Relaxed structures: F-43m ZnSe(111)A on R-3m Sr2NI(0001)

4 cells of ZnSe(111)A on 4 of Sr2NI(0001), with [1-10] along [1-210]; the film is strained by +0.3% and +0.3% in the plane and −0.1% along its normal. The learned potential PET-MAD placed the film on the substrate, for up to three pairs of terminations. DFT then relaxed up to 6 Å on each side of the interface, with the rest of the substrate held and the rest of the film rigid, and the same atoms of each slab alone.

The interface (12 I, 12 N, 28 Se, 24 Sr and 28 Zn atoms), relaxed in r2SCAN+rVV10:
104
Lattice="-8.0054 0 0 4.0027 -6.9329 0 0 0 60.48" pbc="T T F"
I 1.967 -5.795 7.341
I -0.034 -2.328 7.341
Sr 1.942 -3.501 9.7
Sr -0.059 -0.034 9.7
Sr 0.043 -6.909 9.771
Sr -1.958 -3.442 9.771
N -3.986 -4.611 11.04
N -5.987 -1.145 11.04
N -0.02 -4.63 11.084
N -2.022 -1.164 11.084
Sr -2.015 -5.787 12.355
Sr 2.015 -5.77 12.381
Sr -4.016 -2.32 12.355
Sr 0.013 -2.304 12.381
I -2.001 -3.466 14.895
I 2.001 -3.466 14.895
I -4.003 0 14.895
I 0 0 14.895
Sr -4.003 -4.622 17.436
Sr 0 -4.622 17.436
Sr -6.004 -1.155 17.436
Sr -2.001 -1.155 17.436
N -2.001 -5.777 18.75
N 2.001 -5.777 18.75
N -4.003 -2.311 18.75
N 0 -2.311 18.75
Sr -2.001 -3.466 20.065
Sr 2.001 -3.466 20.065
Sr -4.003 0 20.065
Sr 0 0 20.065
I -4.003 -4.622 22.606
I 0 -4.622 22.606
I -6.004 -1.155 22.606
I -2.001 -1.155 22.606
Sr -2.014 -5.788 25.149
Sr 2.017 -5.795 25.145
Sr -3.996 -2.311 25.12
Sr -0.005 -2.293 25.145
N -0.005 -6.926 26.436
N -1.995 -3.48 26.434
N 1.998 -3.473 26.435
N -3.992 -6.932 26.47
Sr 0.017 -4.616 27.699
Sr -4.018 -4.57 27.773
Sr -5.959 -1.202 27.773
Sr -2.045 -1.186 27.797
Se -4.007 -2.329 29.943
I 1.981 -5.784 30.191
I -0.003 -2.331 30.19
Zn -3.943 -2.285 32.227
Zn 2.034 -5.842 32.785
Zn -0.028 -2.262 32.785
Zn -2.042 -5.812 33.248
Se 0.018 -4.623 33.519
Se -4.028 -4.545 33.476
Se -5.933 -1.233 33.476
Se -2.068 -1.205 33.513
Zn -4.019 -4.624 35.934
Zn -6.008 -1.179 35.935
Zn -2.018 -1.172 35.945
Zn -0.005 -4.632 35.969
Se -2.01 -3.48 36.757
Se 1.992 -3.48 36.757
Se -4.012 -0.014 36.757
Se -0.009 -0.014 36.757
Zn -2.01 -3.48 39.199
Zn 1.992 -3.48 39.199
Zn -4.012 -0.014 39.199
Zn -0.009 -0.014 39.199
Se -2.01 -5.791 40.014
Se 1.992 -5.791 40.014
Se -4.012 -2.325 40.014
Se -0.009 -2.325 40.014
Zn -2.01 -5.791 42.456
Zn 1.992 -5.791 42.456
Zn -4.012 -2.325 42.456
Zn -0.009 -2.325 42.456
Se -4.012 -4.636 43.271
Se -0.009 -4.636 43.271
Se -6.013 -1.169 43.271
Se -2.01 -1.169 43.271
Zn -4.012 -4.636 45.713
Zn -0.009 -4.636 45.713
Zn -6.013 -1.169 45.713
Zn -2.01 -1.169 45.713
Se -2.01 -3.48 46.528
Se 1.992 -3.48 46.528
Se -4.012 -0.014 46.528
Se -0.009 -0.014 46.528
Zn -1.996 -3.463 48.974
Zn 1.969 -3.461 48.975
Zn -4.016 -0.006 48.964
Zn -0.012 -0.027 48.974
Se -2.029 -5.776 49.792
Se 2.002 -5.776 49.789
Se -4.015 -2.335 49.79
Se -0.015 -2.316 49.765
Zn -1.592 -6.023 52.167
Zn 1.558 -6.023 52.164
Zn -0.018 -2.308 52.216
Zn -4.022 -1.823 52.162
Se -0.017 -4.578 53.184
Se -6.057 -1.177 53.187
Se -1.984 -1.178 53.185

The strained slab of F-43m ZnSe(111)A alone (28 Se and 28 Zn atoms), relaxed in r2SCAN+rVV10:
56
Lattice="-8.0054 0 0 4.0027 -6.9329 0 0 0 35.84" pbc="T T F"
Se 2 -3.48 6.805
Zn 1.999 -5.518 8.322
Zn -4.241 -2.461 8.336
Zn 0.236 -2.464 8.333
Se -2.007 -1.173 8.883
Zn -2.005 -5.79 9.239
Se -4.006 -4.642 9.474
Se -0.004 -4.641 9.469
Se -6.009 -1.164 9.475
Zn -2.004 -1.173 11.522
Zn -4.001 -4.643 11.89
Zn -0.008 -4.642 11.886
Zn -6.008 -1.167 11.89
Se -2.006 -3.485 12.605
Se 1.997 -3.485 12.605
Se -4.007 -0.018 12.605
Se -0.004 -0.018 12.605
Zn -2.006 -3.485 15.047
Zn 1.997 -3.485 15.047
Zn -4.007 -0.018 15.047
Zn -0.004 -0.018 15.047
Se -2.006 -5.796 15.862
Se 1.997 -5.796 15.862
Se -4.007 -2.329 15.862
Se -0.004 -2.329 15.862
Zn -2.006 -5.796 18.304
Zn 1.997 -5.796 18.304
Zn -4.007 -2.329 18.304
Zn -0.004 -2.329 18.304
Se -4.007 -4.64 19.119
Se -0.004 -4.64 19.119
Se -6.008 -1.174 19.119
Se -2.006 -1.174 19.119
Zn -4.007 -4.64 21.561
Zn -0.004 -4.64 21.561
Zn -6.008 -1.174 21.561
Zn -2.006 -1.174 21.561
Se -2.006 -3.485 22.376
Se 1.997 -3.485 22.376
Se -4.007 -0.018 22.376
Se -0.004 -0.018 22.376
Zn -1.991 -3.467 24.822
Zn 1.974 -3.465 24.823
Zn -4.011 -0.011 24.812
Zn -0.008 -0.032 24.822
Se -2.025 -5.78 25.64
Se 2.006 -5.78 25.637
Se -4.011 -2.339 25.638
Se -0.011 -2.321 25.613
Zn -1.587 -6.028 28.015
Zn 1.563 -6.028 28.012
Zn -4.017 -1.827 28.01
Zn -0.013 -2.312 28.063
Se -0.012 -4.582 29.032
Se -6.052 -1.181 29.035
Se -1.98 -1.182 29.033

The interface (12 I, 12 N, 28 Se, 24 Sr and 28 Zn atoms), relaxed in r2SCAN+rVV10:
104
Lattice="-8.0054 0 0 4.0027 -6.9329 0 0 0 60.48" pbc="T T F"
I 1.967 -5.795 6.825
I -0.034 -2.328 6.825
Sr 1.942 -3.501 9.184
Sr -0.059 -0.034 9.184
Sr 0.043 -6.909 9.255
Sr -1.958 -3.442 9.255
N -3.986 -4.611 10.524
N -5.987 -1.145 10.524
N -0.02 -4.63 10.567
N -2.022 -1.164 10.567
Sr -2.015 -5.787 11.838
Sr -4.016 -2.32 11.838
Sr 2.015 -5.77 11.864
Sr 0.013 -2.304 11.864
I -2.001 -3.466 14.378
I 2.001 -3.466 14.378
I -4.003 0 14.378
I 0 0 14.378
Sr -4.003 -4.622 16.919
Sr 0 -4.622 16.919
Sr -6.004 -1.155 16.919
Sr -2.001 -1.155 16.919
N -2.001 -5.777 18.234
N 2.001 -5.777 18.234
N -4.003 -2.311 18.234
N 0 -2.311 18.234
Sr -2.001 -3.466 19.548
Sr 2.001 -3.466 19.548
Sr -4.003 0 19.548
Sr 0 0 19.548
I -4.003 -4.622 22.09
I 0 -4.622 22.09
I -6.004 -1.155 22.09
I -2.001 -1.155 22.09
Sr -1.991 -5.769 24.634
Sr 1.989 -5.782 24.616
Sr -3.992 -2.302 24.633
Sr -0.012 -2.315 24.616
N -3.989 -6.923 25.91
N -5.992 -3.456 25.908
N -2.02 -3.474 25.94
N -4.021 -0.007 25.939
Sr -4.042 -4.642 27.219
Sr -6.041 -1.177 27.22
Sr 0.045 -4.592 27.273
Sr -1.958 -1.127 27.276
I 2.019 -5.762 29.617
I 0.019 -2.295 29.617
Zn 1.848 -5.703 32.82
Zn -0.022 -2.48 32.819
Zn -1.888 -5.699 32.92
Se -2.206 -3.372 32.945
Se -4.029 -0.195 32.945
Se -5.857 -3.377 32.98
Se -0.019 -0.006 33.018
Zn -2.041 -3.466 35.406
Zn 1.987 -3.472 35.417
Zn -4.027 -0.025 35.407
Zn -0.021 -0.009 35.501
Se -0.03 -4.632 36.241
Se -4.027 -4.625 36.271
Se -6.022 -1.168 36.271
Se -2.031 -1.166 36.263
Zn -4.022 -4.632 38.705
Zn -0.02 -4.632 38.705
Zn -6.024 -1.166 38.705
Zn -2.021 -1.166 38.705
Se -2.021 -5.788 39.52
Se 1.982 -5.788 39.52
Se -4.022 -2.321 39.52
Se -0.02 -2.321 39.52
Zn -2.021 -5.788 41.962
Zn 1.982 -5.788 41.962
Zn -4.022 -2.321 41.962
Zn -0.02 -2.321 41.962
Se -2.021 -3.477 42.777
Se 1.982 -3.477 42.777
Se -4.022 -0.01 42.777
Se -0.02 -0.01 42.777
Zn -2.021 -3.477 45.219
Zn 1.982 -3.477 45.219
Zn -4.022 -0.01 45.219
Zn -0.02 -0.01 45.219
Se -4.022 -4.632 46.034
Se -0.02 -4.632 46.034
Se -6.024 -1.166 46.034
Se -2.021 -1.166 46.034
Zn -4.022 -4.632 48.476
Zn -0.02 -4.632 48.476
Zn -6.024 -1.166 48.476
Zn -2.021 -1.166 48.476
Se -4.023 -2.321 48.996
Se -2.022 -5.789 49.364
Se 1.98 -5.789 49.363
Se -0.02 -2.323 49.363
Zn -4.043 -2.31 51.283
Zn -2.163 -5.863 51.873
Zn 2.098 -5.863 51.872
Zn -0.026 -2.173 51.872
Se -5.945 -3.43 52.587
Se -2.113 -3.43 52.579
Se -4.033 -0.112 52.592
Se -0.032 -0.013 52.892
Zn -4.021 -2.33 53.66

The strained slab of F-43m ZnSe(111)A alone (28 Se and 28 Zn atoms), relaxed in r2SCAN+rVV10:
56
Lattice="-8.0054 0 0 4.0027 -6.9329 0 0 0 34.56" pbc="T T F"
Zn -1.888 -5.694 6.9
Zn 1.831 -5.696 6.901
Zn -0.03 -2.473 6.899
Se 3.974 -6.932 7.01
Se -5.864 -3.369 6.968
Se -2.2 -3.368 6.966
Se -4.032 -0.197 6.965
Zn -2.032 -3.463 9.414
Zn 1.99 -3.462 9.416
Zn -4.024 -0.014 9.414
Zn -0.021 -0.001 9.498
Se -4.024 -4.619 10.271
Se -0.021 -4.625 10.252
Se -6.022 -1.16 10.271
Se -2.027 -1.161 10.27
Zn -4.021 -4.627 12.706
Zn -0.018 -4.627 12.706
Zn -6.022 -1.16 12.706
Zn -2.019 -1.16 12.706
Se -2.019 -5.782 13.521
Se 1.984 -5.782 13.521
Se -4.021 -2.316 13.521
Se -0.018 -2.316 13.521
Zn -2.019 -5.782 15.963
Zn 1.984 -5.782 15.963
Zn -4.021 -2.316 15.963
Zn -0.018 -2.316 15.963
Se -2.019 -3.471 16.778
Se 1.984 -3.471 16.778
Se -4.021 -0.005 16.778
Se -0.018 -0.005 16.778
Zn -2.019 -3.471 19.22
Zn 1.984 -3.471 19.22
Zn -4.021 -0.005 19.22
Zn -0.018 -0.005 19.22
Se -4.021 -4.627 20.035
Se -0.018 -4.627 20.035
Se -6.022 -1.16 20.035
Se -2.019 -1.16 20.035
Zn -4.021 -4.627 22.477
Zn -0.018 -4.627 22.477
Zn -6.022 -1.16 22.477
Zn -2.019 -1.16 22.477
Se -4.021 -2.316 22.997
Se -2.02 -5.784 23.365
Se 1.982 -5.783 23.364
Se -0.018 -2.318 23.364
Zn -4.041 -2.305 25.284
Zn -2.161 -5.857 25.874
Zn 2.1 -5.858 25.873
Zn -0.024 -2.168 25.873
Se -5.943 -3.425 26.589
Se -2.112 -3.424 26.58
Se -4.032 -0.107 26.593
Se -0.03 -0.008 26.893
Zn -4.019 -2.324 27.661
